Relaxed surfaces of BeCdGe2P4 (I-4)

Miller indices refer to the conventional cell with roughly a = 5.5 Å, c = 10.8 Å. A slab's termination, or an adsorbate's site, needn't be the most stable one. Unless it was free, the lattice is the bulk crystal's, which may come from another functional.

A (100) slab with O added as an adsorbate (3 Be, 3 Cd, 6 Ge, 1 O and 12 P atoms), relaxed in r2SCAN with the first 14 atoms held:
25
Lattice="5.4437 0 0 0 10.7353 0 0 0 22.504" pbc="T T F"
P 3.431 1.811 6.03
P 1.872 3.448 6.176
Ge 5.406 2.576 7.336
Ge 2.45 10.709 7.339
Cd 0.621 8.762 7.353
Be 2.485 4.843 7.682
P 4.247 4.225 8.529
P 1.478 6.604 8.539
P 4.037 9.502 8.723
P 1.115 1.191 8.802
Cd 2.722 2.729 10.002
Ge 0 5.524 10.002
Ge 2.722 7.98 10.002
Be 0 10.608 10.002
P 4.351 1.199 11.226
P 1.42 9.489 11.273
P 3.978 6.658 11.431
P 1.165 4.188 11.507
Be 2.796 5.101 12.43
Ge 3.033 10.634 12.637
Cd 4.869 8.741 12.664
Ge 0.11 2.456 12.77
O 3.329 4.487 13.673
P 1.985 1.533 14.012
P 3.714 3.1 14.348

A (100) slab with O added as an adsorbate (3 Be, 3 Cd, 6 Ge, 1 O and 12 P atoms), relaxed in r2SCAN with the first 14 atoms held:
25
Lattice="5.4437 0 0 0 10.7353 0 0 0 22.504" pbc="T T F"
P 3.431 1.811 6.03
P 1.872 3.448 6.176
Ge 5.406 2.576 7.336
Ge 2.45 10.709 7.339
Cd 0.621 8.762 7.353
Be 2.485 4.843 7.682
P 4.247 4.225 8.529
P 1.478 6.604 8.539
P 4.037 9.502 8.723
P 1.115 1.191 8.802
Cd 2.722 2.729 10.002
Ge 0 5.524 10.002
Ge 2.722 7.98 10.002
Be 0 10.608 10.002
P 4.349 1.197 11.233
P 1.412 9.503 11.263
P 3.958 6.586 11.445
P 1.185 4.23 11.468
Be 2.929 4.871 12.327
Ge 2.859 0.145 12.655
Ge 5.434 2.635 12.7
Cd 5.05 8.545 12.685
O 3.673 9.749 13.694
P 3.533 3.522 13.857
P 1.939 1.911 13.998

A (100) slab with O added as an adsorbate (3 Be, 3 Cd, 6 Ge, 1 O and 12 P atoms), relaxed in r2SCAN with the first 14 atoms held:
25
Lattice="5.4437 0 0 0 10.7353 0 0 0 22.504" pbc="T T F"
P 3.431 1.811 6.03
P 1.872 3.448 6.176
Ge 5.406 2.576 7.336
Ge 2.45 10.709 7.339
Cd 0.621 8.762 7.353
Be 2.485 4.843 7.682
P 4.247 4.225 8.529
P 1.478 6.604 8.539
P 4.037 9.502 8.723
P 1.115 1.191 8.802
Cd 2.722 2.729 10.002
Ge 0 5.524 10.002
Ge 2.722 7.98 10.002
Be 0 10.608 10.002
P 4.33 1.226 11.27
P 1.453 9.486 11.267
P 3.955 6.586 11.434
P 1.182 4.23 11.469
Be 2.919 4.9 12.333
Ge 3.214 10.444 12.621
Cd 5.019 8.542 12.652
Ge 5.433 2.681 12.766
P 3.604 3.671 13.894
O 2.359 0.64 13.955
P 1.925 2.154 14.303

A (100) slab with O added as an adsorbate (3 Be, 3 Cd, 6 Ge, 1 O and 12 P atoms), relaxed in r2SCAN with the first 14 atoms held:
25
Lattice="5.4437 0 0 0 10.7353 0 0 0 22.504" pbc="T T F"
P 3.431 1.811 6.03
P 1.872 3.448 6.176
Ge 5.406 2.576 7.336
Ge 2.45 10.709 7.339
Cd 0.621 8.762 7.353
Be 2.485 4.843 7.682
P 4.247 4.225 8.529
P 1.478 6.604 8.539
P 4.037 9.502 8.723
P 1.115 1.191 8.802
Cd 2.722 2.729 10.002
Ge 0 5.524 10.002
Ge 2.722 7.98 10.002
Be 0 10.608 10.002
P 4.314 1.185 11.219
P 1.421 9.502 11.278
P 1.191 4.221 11.474
P 3.963 6.598 11.46
Be 2.947 4.853 12.341
Ge 5.421 2.62 12.68
Cd 4.88 8.708 12.661
Ge 3.035 10.634 12.688
P 2.02 1.813 13.902
P 3.587 3.509 13.869
O 1.629 1.464 15.292

A (100) slab with O added as an adsorbate (3 Be, 3 Cd, 6 Ge, 1 O and 12 P atoms), relaxed in r2SCAN with the first 14 atoms held:
25
Lattice="5.4437 0 0 0 10.7353 0 0 0 22.504" pbc="T T F"
P 3.431 1.811 6.03
P 1.872 3.448 6.176
Ge 5.406 2.576 7.336
Ge 2.45 10.709 7.339
Cd 0.621 8.762 7.353
Be 2.485 4.843 7.682
P 4.247 4.225 8.529
P 1.478 6.604 8.539
P 4.037 9.502 8.723
P 1.115 1.191 8.802
Cd 2.722 2.729 10.002
Ge 0 5.524 10.002
Ge 2.722 7.98 10.002
Be 0 10.608 10.002
P 4.387 1.229 11.222
P 1.388 9.517 11.301
P 1.195 4.229 11.462
P 3.934 6.6 11.458
Be 2.938 4.877 12.301
O 0.898 8.672 12.521
Ge 2.921 0.131 12.598
Ge 0.029 2.645 12.701
Cd 4.235 8.684 13.044
P 3.558 3.523 13.834
P 2.002 1.887 13.987

A (100) slab with S added as an adsorbate (3 Be, 3 Cd, 6 Ge, 12 P and 1 S atoms), relaxed in r2SCAN with the first 14 atoms held:
25
Lattice="5.4437 0 0 0 10.7353 0 0 0 22.504" pbc="T T F"
P 3.431 1.811 6.03
P 1.872 3.448 6.176
Ge 5.406 2.576 7.336
Ge 2.45 10.709 7.339
Cd 0.621 8.762 7.353
Be 2.485 4.843 7.682
P 4.247 4.225 8.529
P 1.478 6.604 8.539
P 4.037 9.502 8.723
P 1.115 1.191 8.802
Cd 2.722 2.729 10.002
Ge 0 5.524 10.002
Ge 2.722 7.98 10.002
Be 0 10.608 10.002
P 4.331 1.179 11.263
P 1.415 9.497 11.271
P 3.966 6.591 11.437
P 1.173 4.228 11.462
Be 2.914 4.889 12.312
Ge 2.81 0.175 12.689
Ge 5.398 2.661 12.709
Cd 5.149 8.455 12.76
P 3.498 3.554 13.853
P 1.896 1.959 14.006
S 3.683 9.661 14.28

A (100) slab with S added as an adsorbate (3 Be, 3 Cd, 6 Ge, 12 P and 1 S atoms), relaxed in r2SCAN with the first 14 atoms held:
25
Lattice="5.4437 0 0 0 10.7353 0 0 0 22.504" pbc="T T F"
P 3.431 1.811 6.03
P 1.872 3.448 6.176
Ge 5.406 2.576 7.336
Ge 2.45 10.709 7.339
Cd 0.621 8.762 7.353
Be 2.485 4.843 7.682
P 4.247 4.225 8.529
P 1.478 6.604 8.539
P 4.037 9.502 8.723
P 1.115 1.191 8.802
Cd 2.722 2.729 10.002
Ge 0 5.524 10.002
Ge 2.722 7.98 10.002
Be 0 10.608 10.002
P 4.345 1.195 11.207
P 1.434 9.512 11.281
P 3.965 6.623 11.44
P 1.254 4.256 11.476
Ge 0.194 2.519 12.627
Be 2.834 5.112 12.618
Cd 4.903 8.674 12.643
Ge 3.071 10.63 12.679
P 3.544 3.279 13.503
P 2.053 1.659 14.001
S 3.174 4.954 14.64

A (100) slab with S added as an adsorbate (3 Be, 3 Cd, 6 Ge, 12 P and 1 S atoms), relaxed in r2SCAN with the first 14 atoms held:
25
Lattice="5.4437 0 0 0 10.7353 0 0 0 22.504" pbc="T T F"
P 3.431 1.811 6.03
P 1.872 3.448 6.176
Ge 5.406 2.576 7.336
Ge 2.45 10.709 7.339
Cd 0.621 8.762 7.353
Be 2.485 4.843 7.682
P 4.247 4.225 8.529
P 1.478 6.604 8.539
P 4.037 9.502 8.723
P 1.115 1.191 8.802
Cd 2.722 2.729 10.002
Ge 0 5.524 10.002
Ge 2.722 7.98 10.002
Be 0 10.608 10.002
P 4.408 1.165 11.307
P 1.294 9.42 11.305
P 3.929 6.576 11.44
P 1.248 4.251 11.464
Ge 2.485 0.482 12.203
Ge 5.301 2.804 12.694
Be 2.553 5.301 12.876
Cd 0.301 7.508 12.926
P 1.892 1.911 13.908
P 3.442 3.506 13.955
S 2.069 6.656 14.255

A (100) slab (3 Be, 3 Cd, 6 Ge and 12 P atoms), relaxed in r2SCAN with the first 14 atoms held:
24
Lattice="5.4437 0 0 0 10.7353 0 0 0 22.504" pbc="T T F"
P 3.431 1.811 6.03
P 1.872 3.448 6.176
Ge 5.406 2.576 7.336
Ge 2.45 10.709 7.339
Cd 0.621 8.762 7.353
Be 2.485 4.843 7.682
P 4.247 4.225 8.529
P 1.478 6.604 8.539
P 4.037 9.502 8.723
P 1.115 1.191 8.802
Cd 2.722 2.729 10.002
Ge 0 5.524 10.002
Ge 2.722 7.98 10.002
Be 0 10.608 10.002
P 4.331 1.194 11.202
P 1.411 9.506 11.28
P 1.196 4.226 11.476
P 3.962 6.602 11.465
Be 2.957 4.842 12.332
Cd 4.828 8.76 12.639
Ge 0.039 2.577 12.669
Ge 2.999 10.71 12.668
P 3.571 3.446 13.833
P 2.014 1.81 13.975

A (103) slab (8 Be, 8 Cd, 16 Ge and 32 P atoms), relaxed in r2SCAN+rVV10 with the first 22 atoms held:
64
Lattice="10.1133 0 0 2.9122 10.456 0 0 0 26.3061" pbc="T T F"
P 6.99 4.952 11.207
P 8.447 10.18 11.207
Cd 7.81 0.642 11.662
Cd 9.266 5.87 11.662
P 10.867 3.996 12.052
P 12.323 9.224 12.052
Be 2.753 4.867 12.408
Be 4.209 10.095 12.408
P 4.182 3.204 12.677
P 5.639 8.432 12.677
Ge 6.354 3.864 13.153
Ge 7.81 9.092 13.153
P 7.743 2.088 13.695
P 9.199 7.316 13.695
Ge 9.954 2.861 13.898
Ge 11.41 8.089 13.898
P 1.166 0.94 14.188
P 2.622 6.168 14.188
Cd 3.441 1.858 14.644
Cd 4.898 7.086 14.644
P 6.499 5.212 15.034
P 7.955 10.44 15.034
P 9.333 9.865 7.557
Ge 4.594 0.723 7.824
P 7.411 5.618 7.994
P 11.029 3.826 8.08
P 2.743 9.067 8.135
Ge 8.349 0.242 8.447
Cd 5.201 9.75 8.532
Ge 9.62 5.589 8.559
Cd 3.221 4.418 8.832
P 5.055 2.688 9.002
P 6.796 7.573 8.958
Be 6.954 3.809 9.39
Be 8.552 8.837 9.457
P 8.457 2.159 9.657
P 10.111 7.394 9.802
Ge 10.707 2.663 10.136
Ge 2.232 7.938 10.136
P 1.992 0.813 10.613
P 3.525 6.093 10.651
Ge 5.734 6.873 10.935
Ge 4.179 1.649 10.961
Be 7.058 0.832 15.394
Be 8.455 6.065 15.396
P 9.955 4.466 15.685
P 11.338 9.598 15.717
Ge 2.021 5.196 16.25
Ge 3.395 10.411 16.227
P 4.771 8.607 16.581
P 3.472 3.398 16.697
Ge 6.986 9.183 16.839
Ge 5.691 4.158 16.935
P 6.971 2.168 17.223
P 7.942 7.078 17.29
Cd 9.386 2.806 17.468
Be 2.815 1.716 17.832
Be 4.316 7.003 17.832
Cd 10.514 8.13 17.768
P 0.816 1.066 18.198
P 2.253 6.413 18.169
Ge 6.359 0.254 18.344
P 6.213 5.994 18.368
P 4.105 0.196 18.635

A (100) slab (4 Be, 4 Cd, 8 Ge and 16 P atoms), relaxed in r2SCAN+rVV10:
32
Lattice="5.427 0 0 0 10.7048 0 0 0 25.1965" pbc="T T F"
P 3.383 1.78 7.27
P 1.864 3.448 7.424
Ge 5.373 2.554 8.543
Cd 0.608 8.698 8.619
Ge 2.398 10.674 8.593
Be 2.501 4.831 8.938
P 4.271 4.184 9.77
P 1.485 6.56 9.804
P 4.038 9.558 9.949
P 1.046 1.195 10.053
Cd 2.703 2.716 11.151
Ge 2.786 8.007 11.169
Ge 0.056 5.413 11.297
Be 5.336 10.656 11.326
P 1.369 9.448 12.427
P 4.16 1.262 12.613
P 3.981 6.614 12.583
P 1.345 4.095 12.769
Ge 2.658 0.06 13.899
Be 2.804 5.304 13.87
Ge 5.355 2.655 14.028
Cd 0.01 8.068 14.045
P 1.667 6.547 15.144
P 4.103 4.206 15.248
P 1.229 1.208 15.392
P 3.869 9.537 15.426
Be 0.213 10.183 16.258
Cd 2.106 3.346 16.577
Ge 0.315 5.322 16.604
Ge 2.767 7.906 16.653
P 0.85 8.8 17.773
P 4.758 7.133 17.926

A (121) slab (5 Be, 5 Cd, 10 Ge and 20 P atoms), relaxed in r2SCAN+rVV10 with the first 15 atoms held:
40
Lattice="6.5859 0 0 0.1221 10.1126 0 0 0 25.9381" pbc="T T F"
P 2.406 7.923 10.932
Ge 3.293 2.184 11.332
P 1.061 1.639 11.647
Ge 2.236 5.798 11.924
P 0.072 4.995 12.373
Cd 1.179 9.411 12.516
P 5.404 8.635 12.743
Be 6.586 2.912 13.107
P 4.52 2.152 13.299
Ge 5.529 6.526 13.699
P 3.297 5.98 14.014
Ge 4.35 0.027 14.291
P 2.308 9.337 14.74
Cd 3.293 3.641 14.883
P 0.932 2.864 15.11
Ge 4.529 6.394 7.441
P 2.163 6.31 7.559
P 0.843 9.961 7.887
Cd 3.032 0.489 8.175
P 0.112 3.415 8.215
Be 1.811 4.515 8.742
Ge 1.141 7.862 8.939
P 5.454 7.457 9.331
Ge 0.111 1.515 9.482
Cd 5.67 4.953 9.981
P 4.543 0.665 10.065
P 3.216 4.304 10.397
Be 4.454 8.664 10.778
Be 2.278 7.26 15.527
P 0.205 6.538 15.744
Ge 1.072 0.831 16.15
P 5.371 0.173 16.435
Ge 0.168 4.348 16.619
Cd 5.097 7.846 17.055
P 4.644 3.642 17.17
Be 4.087 1.66 17.306
P 2.802 7.232 17.743
Ge 3.055 5.044 17.868
P 2.133 1.506 18.152
P 1.397 3.595 18.55

A (102) slab (6 Be, 6 Cd, 12 Ge and 24 P atoms), relaxed in r2SCAN+rVV10 with the first 16 atoms held:
48
Lattice="5.427 0 0 0 15.2447 0 0 0 24.1761" pbc="T T F"
P 1.495 5.572 11.027
P 1.219 13.221 11.001
Ge 0 3.758 11.093
Cd 0 7.57 11.093
P 1.376 9.652 11.076
Be 0 11.381 11.093
Ge 0 15.192 11.093
P 1.338 1.833 11.27
P 3.932 3.667 12.906
P 4.208 11.263 12.933
P 4.089 0.098 12.981
Be 2.713 1.826 12.999
Ge 2.713 5.638 12.999
Ge 2.713 9.449 12.999
Cd 2.713 13.26 12.999
P 4.051 7.523 13.175
P 1.155 1.814 6.856
P 1.693 13.656 7.068
P 1.479 9.323 7.17
P 1.528 5.626 7.302
Cd 0.336 11.608 7.481
Ge 0.345 3.688 7.69
Be 0.365 15.224 7.687
Ge 0.316 7.488 7.871
Cd 2.587 1.867 9.021
P 3.852 7.502 9.105
Ge 2.664 13.325 9.113
P 4.171 15.149 9.132
P 4.07 3.932 9.204
Be 2.734 5.647 9.2
Ge 2.7 9.556 9.152
P 4.058 11.42 9.314
P 1.428 1.729 14.774
P 1.327 5.785 14.881
Be 5.397 7.568 14.93
P 1.23 9.357 14.867
Ge 0.022 15.09 14.886
Cd 5.333 3.704 15.046
Ge 5.36 11.32 15.005
P 1.336 13.199 15.088
Be 3.057 13.259 16.324
Ge 3.017 1.738 16.373
Ge 3.1 5.638 16.376
Cd 3.122 9.327 16.563
P 4.177 11.562 16.935
P 4.176 15.083 16.854
P 4.514 7.235 16.962
P 3.883 3.645 17.252

A (103) slab (4 Be, 4 Cd, 8 Ge and 16 P atoms), relaxed in r2SCAN+rVV10 with the first 13 atoms held:
32
Lattice="5.427 0 0 -2.7135 9.7425 0 0 0 25.8298" pbc="T T F"
P 4.051 1.691 10.713
Ge 2.713 3.614 10.917
P -1.219 5.406 11.207
Cd 2.713 7.351 11.662
P -1.338 9.397 12.052
Be 0 1.346 12.408
P 1.219 3.17 12.677
Ge 0 5.084 13.153
P 1.338 6.899 13.695
Ge 0 8.822 13.898
P 4.208 0.871 14.188
Cd 2.713 2.817 14.644
P -1.338 4.862 15.034
P -1.151 6.266 7.555
Ge 3.479 4.139 7.786
P 1.433 0.156 8.128
Ge 3.007 7.94 8.462
Cd -0.011 2.186 8.653
P 1.502 4.217 9.012
Be 0.048 5.831 9.421
P 1.124 7.705 9.696
Ge -0.067 9.689 10.134
Be 2.758 6.528 15.387
P -1.43 8.344 15.781
Ge -0.08 0.529 16.236
P 1.182 2.42 16.631
Ge -0.078 4.378 16.902
P 1.842 5.768 17.263
Cd 0.511 8.041 17.578
Be 2.92 2.383 17.794
P 4.09 0.582 18.153
P 3.409 4.461 18.362

A (114) slab (5 Be, 5 Cd, 10 Ge and 20 P atoms), relaxed in r2SCAN+rVV10 with the first 13 atoms held:
40
Lattice="7.6749 0 0 3.8375 9.357 0 0 0 25.3274" pbc="T T F"
P 3.727 3.779 10.622
P 9.509 6.916 11.425
P 5.841 6.734 11.552
Cd 5.756 9.228 11.58
Ge 9.594 9.228 11.58
P 3.948 0.77 12.721
Be 3.837 2.976 12.678
Ge 7.675 2.976 12.678
P 7.564 0.631 12.818
P 5.672 3.768 13.62
P 2.003 3.586 13.747
Ge 5.756 6.08 13.775
Cd 9.594 6.08 13.775
Cd 9.634 5.42 7.912
Ge 7.788 9.289 7.868
Ge 5.879 5.522 8.022
P 7.635 6.889 8.346
P 4.016 6.923 8.376
Be 3.996 9.082 8.809
P 1.988 0.748 9.123
Ge 1.955 3.127 9.222
P 5.87 0.499 9.304
Cd 5.797 3.022 9.412
P 7.862 3.894 10.545
Be 7.665 6.081 10.474
Ge 3.841 6.085 10.569
P 3.941 7.178 14.576
Be 4.001 9.29 14.85
Ge 7.854 9.326 14.885
P 7.473 7 15.069
P 6.037 0.255 16.095
P 2.05 0.396 16.095
Cd 5.956 3.167 16.172
Ge 2.021 3.746 16.156
Ge 4.023 6.564 16.76
P 6.322 7.626 16.931
Be 8.34 6.506 17.155
P 3.934 4.303 17.318
P 7.921 4.373 17.33
P 9.941 7.924 17.612

A (233) slab (8 Be, 8 Cd, 16 Ge and 32 P atoms), relaxed in r2SCAN+rVV10 with the first 24 atoms held:
64
Lattice="10.1133 0 0 4.2093 11.2395 0 0 0 25.1426" pbc="T T F"
Be 11.41 9.71 10.672
P 8.383 6.268 10.858
Ge 7.81 8.509 11.018
P 1.414 3.762 11.439
P 5.038 5.109 11.351
Ge 4.209 7.309 11.365
Cd 10.722 6.108 11.712
P 7.907 2.857 11.813
Be 7.122 4.908 12.059
P 4.094 1.466 12.245
Ge 3.521 3.708 12.405
P 0.749 0.307 12.737
Ge 10.034 2.507 12.752
P 11.448 10.2 12.826
Cd 6.433 1.307 13.099
P 7.827 9.295 13.2
Be 2.833 0.106 13.445
P 4.014 7.904 13.631
Ge 13.555 10.145 13.792
P 10.783 6.745 14.124
Ge 9.954 8.945 14.139
P 7.159 5.398 14.213
Cd 6.354 7.744 14.485
P 3.538 4.493 14.587
P 10.349 6.602 7.156
P 3.802 8.174 7.164
P 6.849 6.158 7.311
Ge 13.771 10.51 7.491
Cd 9.494 8.75 7.885
Be 5.617 7.591 8.207
Ge 12.377 6.87 8.321
P 9.516 3.389 8.424
P 5.916 2.045 8.577
Cd 5.413 4.526 8.555
Ge 8.71 5.598 8.575
P 2.297 1.262 8.792
P 2.915 4.699 8.76
Be 1.452 3.202 9.317
P 12.665 11.008 9.507
Ge 7.997 2.074 9.6
Ge 4.291 1.032 9.906
P 9.296 9.999 9.97
P 5.697 8.598 10.108
Cd 5.041 11.072 10.225
P 12.202 7.688 10.49
Be 2.772 6.547 14.877
P 9.803 3.124 15.061
Ge 9.185 5.385 15.248
Ge 5.752 4.139 15.509
P 2.864 0.479 15.617
P 6.354 1.867 15.616
Cd 2.083 2.802 15.629
Be 8.433 1.626 15.727
P 13.512 10.927 15.997
P 9.773 9.433 16.424
Ge 4.864 0.441 16.801
Cd 12.228 8.951 16.894
Be 8.225 8.042 16.985
P 6.255 8.694 16.981
P 2.801 6.582 17.118
Ge 5.476 10.953 17.214
Ge 4.995 6.88 17.276
P 8.475 5.957 17.409
P 6.408 5.09 17.622

A (233) slab (8 Be, 8 Cd, 16 Ge and 32 P atoms), relaxed in r2SCAN+rVV10 with the first 24 atoms held:
64
Lattice="10.1133 0 0 4.2093 11.2395 0 0 0 25.1426" pbc="T T F"
Be 11.41 9.71 10.672
P 8.383 6.268 10.858
Ge 7.81 8.509 11.018
P 1.414 3.762 11.439
P 5.038 5.109 11.351
Ge 4.209 7.309 11.365
Cd 10.722 6.108 11.712
P 7.907 2.857 11.813
Be 7.122 4.908 12.059
P 4.094 1.466 12.245
Ge 3.521 3.708 12.405
P 0.749 0.307 12.737
Ge 10.034 2.507 12.752
P 11.448 10.2 12.826
Cd 6.433 1.307 13.099
P 7.827 9.295 13.2
Be 2.833 0.106 13.445
P 4.014 7.904 13.631
Ge 13.555 10.145 13.792
P 10.783 6.745 14.124
Ge 9.954 8.945 14.139
P 7.159 5.398 14.213
Cd 6.354 7.744 14.485
P 3.538 4.493 14.587
P 10.323 6.619 7.147
P 3.785 8.177 7.159
P 6.83 6.151 7.319
Ge 13.773 10.507 7.5
Cd 9.458 8.759 7.878
Be 5.601 7.59 8.198
Ge 12.346 6.884 8.315
P 9.496 3.396 8.43
P 5.903 2.081 8.576
Cd 5.375 4.561 8.618
Ge 8.697 5.601 8.57
P 2.87 4.711 8.712
P 2.264 1.27 8.9
Be 1.42 3.235 9.296
P 12.653 11.014 9.498
Ge 7.977 2.074 9.596
Ge 4.308 1.038 9.909
P 9.293 10.003 9.968
P 5.698 8.589 10.102
Cd 5.002 11.03 10.251
P 12.199 7.692 10.49
Be 2.771 6.546 14.876
P 9.805 3.124 15.06
Ge 9.185 5.385 15.247
Ge 5.755 4.134 15.507
P 2.874 0.477 15.613
P 6.353 1.864 15.615
Cd 2.087 2.796 15.626
Be 8.431 1.625 15.724
P 13.512 10.926 15.997
P 9.771 9.434 16.42
Ge 4.865 0.443 16.826
Cd 12.224 8.95 16.891
Be 8.227 8.041 16.982
P 6.256 8.693 16.982
P 2.802 6.582 17.115
Ge 5.48 10.953 17.204
Ge 4.996 6.878 17.274
P 8.475 5.955 17.409
P 6.408 5.088 17.621

A (110) slab (3 Be, 3 Cd, 6 Ge and 12 P atoms), relaxed in r2SCAN+rVV10 with the first 8 atoms held:
24
Lattice="6.5859 0 0 -2.1139 6.2374 0 0 0 24.1689" pbc="T T F"
P 4.4 4.032 11.027
Be 0 0 11.138
Ge 2.236 3.119 11.138
P 2.066 0.776 11.249
P 5.525 0.625 12.973
Ge 3.293 0 13.057
Cd -1.057 3.119 13.057
P 1.304 3.923 13.141
P 2.122 0.918 6.803
P 4.434 3.832 7.253
Be 2.436 2.856 7.72
Ge -1.758 6.127 7.718
Cd 3.154 0.055 9.033
Ge 5.521 3.095 9.184
P 1.166 3.769 9.171
P 5.56 0.778 9.349
P 2.147 0.926 14.861
Be 2.193 3.123 15.016
Ge 4.473 6.227 14.969
P 4.285 3.887 15.17
Ge -0.667 2.961 16.452
Cd 1.393 6.033 16.595
P 5.787 0.759 17.002
P 1.356 3.609 17.018

A (116) slab (7 Be, 7 Cd, 14 Ge and 28 P atoms), relaxed in r2SCAN+rVV10 with the first 22 atoms held:
56
Lattice="7.6749 0 0 0 12.6958 0 0 0 25.5846" pbc="T T F"
P 3.727 2.18 10.497
Be 0 4.513 10.764
Ge 3.837 4.513 10.764
Cd 1.919 10.861 10.764
Ge 5.756 10.861 10.764
P 1.834 5.131 11.83
P 5.841 4.93 11.923
P 3.948 11.549 12.043
P 7.564 11.396 12.115
Ge 0 1.033 12.382
Be 3.837 1.033 12.382
Ge 1.919 7.381 12.382
Cd 5.756 7.381 12.382
P 5.672 1.651 13.448
P 2.003 1.45 13.541
P 3.727 7.916 13.732
P 0.111 8.069 13.661
Cd 1.919 3.901 14
Ge 5.756 3.901 14
Be 0 10.249 14
Ge 3.837 10.249 14
P 1.834 10.867 15.066
P 2.985 9.074 7.319
P 0.76 9.236 7.256
Ge 5.767 4.448 7.923
Cd 1.935 4.411 8.033
Be 0.122 11.12 8.002
Ge 3.642 11.092 8.072
P 1.788 12.356 8.477
P 5.806 11.934 8.6
P 3.983 5.708 8.717
P 7.553 5.609 8.793
Ge 1.942 1.959 9.034
Cd 5.749 1.815 9.062
Be 3.772 7.906 9.111
Ge 0.068 7.965 9.125
P 5.67 8.594 10.118
P 2.029 8.385 10.34
P 0.124 2.316 10.419
P 3.925 4.715 15.048
P 7.593 4.349 15.217
P 5.82 10.481 15.298
Ge 0.049 6.609 15.482
Be 3.789 6.751 15.558
Ge 1.859 0.742 15.794
Cd 5.762 0.534 15.86
P 1.958 6.638 16.831
P 5.76 6.747 16.798
Cd 2.24 9.154 16.891
Ge 4.993 8.977 16.976
P 0.109 1.422 17.13
P 3.706 1.369 17.162
Be 0.007 3.688 17.211
Ge 3.803 3.761 17.151
P 1.826 4.772 18.015
P 5.772 4.899 18.068

A (114) slab (5 Be, 5 Cd, 10 Ge and 20 P atoms), relaxed in r2SCAN+rVV10 with the first 16 atoms held:
40
Lattice="7.6749 0 0 3.8375 9.357 0 0 0 24.258" pbc="T T F"
P 1.834 0.707 10.328
P 5.841 0.525 10.455
Ge 1.919 3.019 10.483
Cd 5.756 3.019 10.483
P 7.786 3.917 11.624
Ge 3.837 6.123 11.58
Be 7.675 6.123 11.58
P 3.727 3.779 11.72
P 9.509 6.916 12.523
P 5.841 6.734 12.65
Cd 5.756 9.228 12.678
Ge 9.594 9.228 12.678
P 3.948 0.77 13.819
Be 3.837 2.976 13.775
Ge 7.675 2.976 13.775
P 7.564 0.631 13.915
P 4.574 0.739 7.286
P 6.804 0.592 7.381
Be 3.992 2.733 7.713
Ge 7.405 2.721 7.785
Ge 5.742 6.511 7.94
P 5.604 4.08 8.048
P 1.943 3.557 8.146
Cd 9.522 6.041 8.581
P 3.955 7.038 9.402
Be 11.438 9.218 9.404
Ge 7.716 9.263 9.39
P 7.437 6.939 9.539
P 5.64 3.811 14.771
P 2.01 3.422 14.893
Ge 5.759 6.154 14.908
Cd 9.454 5.933 14.965
P 3.827 7.174 15.599
Ge 7.772 9.116 15.982
Be 11.422 9.252 16.008
P 7.495 6.803 16.222
Ge 1.166 2.312 16.77
Cd 6.106 2.391 16.788
P 1.94 0.269 17.17
P 5.791 0.022 17.352

A (213) slab (12 Be, 12 Cd, 24 Ge and 48 P atoms), relaxed in r2SCAN+rVV10 with the first 34 atoms held:
96
Lattice="12.1351 0 0 -2.427 12.9463 0 0 0 26.4209" pbc="T T F"
Ge 1.214 4.777 11.204
Ge 0 11.251 11.204
P 11.413 3.466 11.457
P 10.2 9.939 11.457
Ge 3.641 1.882 11.705
Ge 2.427 8.355 11.705
P 1.899 0.407 12.114
P 0.685 6.88 12.114
Be 4.854 5.46 12.207
Be 3.641 11.933 12.207
P 3.149 4.06 12.33
P 1.935 10.534 12.33
Cd 7.281 2.565 12.709
Cd 6.068 9.038 12.709
P 5.382 0.96 12.927
P 4.169 7.433 12.927
Ge 8.495 6.142 13.21
Ge 7.281 12.616 13.21
P 6.559 4.831 13.463
P 5.346 11.304 13.463
Ge 10.922 3.247 13.712
Ge 9.708 9.72 13.712
P 9.18 1.772 14.121
P 7.966 8.245 14.121
Be 1.214 0.352 14.214
Be 0 6.825 14.214
P 10.43 5.425 14.337
P 9.216 11.899 14.337
Cd 2.427 3.93 14.716
Cd 1.214 10.403 14.716
P 0.528 2.325 14.934
P -0.685 8.798 14.934
Ge 4.854 1.034 15.217
Ge 3.641 7.507 15.217
Ge 9.588 8.525 6.904
P 8.385 6.451 7.553
P 6.66 11.734 7.694
P 0.45 1.509 7.982
P 9.752 4.763 8.03
P -0.463 7.995 8.041
P 8.628 10.778 8.232
Ge -1.731 12.27 8.172
Ge -0.417 5.758 8.301
Be 1.087 9.269 8.629
Be 2.122 2.59 8.678
Ge 6.2 3.457 8.808
P 1.594 4.725 8.869
P 0.302 11.25 8.861
Cd 3.579 6.311 9.009
Cd 2.26 12.819 9.012
Ge 5.188 10.139 9.164
P 3.069 8.727 9.308
P 4.122 2.229 9.417
Ge 8.603 0.326 9.642
Ge 7.358 6.844 9.673
P 5.598 5.41 10.112
P 8.05 2.564 10.234
Be 9.621 4.101 10.216
P 4.315 12.02 10.178
P 6.874 9.037 10.34
Be 8.451 10.539 10.371
Cd 0.042 1.21 10.583
Cd -1.187 7.692 10.62
P 9.056 6.051 10.99
P 7.855 12.51 11.002
P 1.696 6.214 15.46
P 0.472 12.681 15.471
Ge 6.079 4.553 15.789
Ge 4.872 11.029 15.77
Be 7.358 8.218 16.095
P 4.28 3.088 16.174
P 5.634 6.827 16.211
P 3.086 9.581 16.209
P 6.751 0.335 16.364
P 9.883 1.352 16.407
Be 7.971 2.056 16.749
Cd 9.513 5.297 16.821
Cd 8.46 11.93 16.755
P 6.691 10.126 16.859
Ge -0.198 2.534 17.096
Ge -1.371 8.994 17.251
P 7.483 3.943 17.419
P 8.809 7.677 17.633
Ge 1.11 6.011 17.736
Ge -0.152 12.507 17.747
Be 2.911 3.213 17.901
Be 1.726 9.698 17.964
P -0.641 4.535 18.143
P -1.875 11.05 18.207
Cd 3.113 12.648 18.377
P 1.497 1.652 18.487
Cd 4.668 6.266 18.466
P 0.406 8.118 18.535
Ge 6.745 8.406 18.547
P 2.715 4.99 19.089
P 1.306 11.4 19.235
